Relaxed crystal structures

CoOs3 (I4/mmm), relaxed in r2SCAN:
{"group": "I4/mmm", "cell": {"a": 4.445, "c": 5.6}, "sites": [["Co", "2a", 0, 0, 0], ["Os", "2b", 0, 0, 0.5], ["Os", "4d", 0, 0.5, 0.25]]}

CoRu3 (Pmmn), relaxed in r2SCAN:
{"group": "Pmmn", "origin": 2, "cell": {"a": 4.18, "b": 5.307, "c": 4.618}, "sites": [["Co", "2a", 0.25, 0.25, 0.1629], ["Ru", "2b", 0.25, 0.75, 0.1576], ["Ru", "4e", 0.25, 0.5039, 0.6696]]}
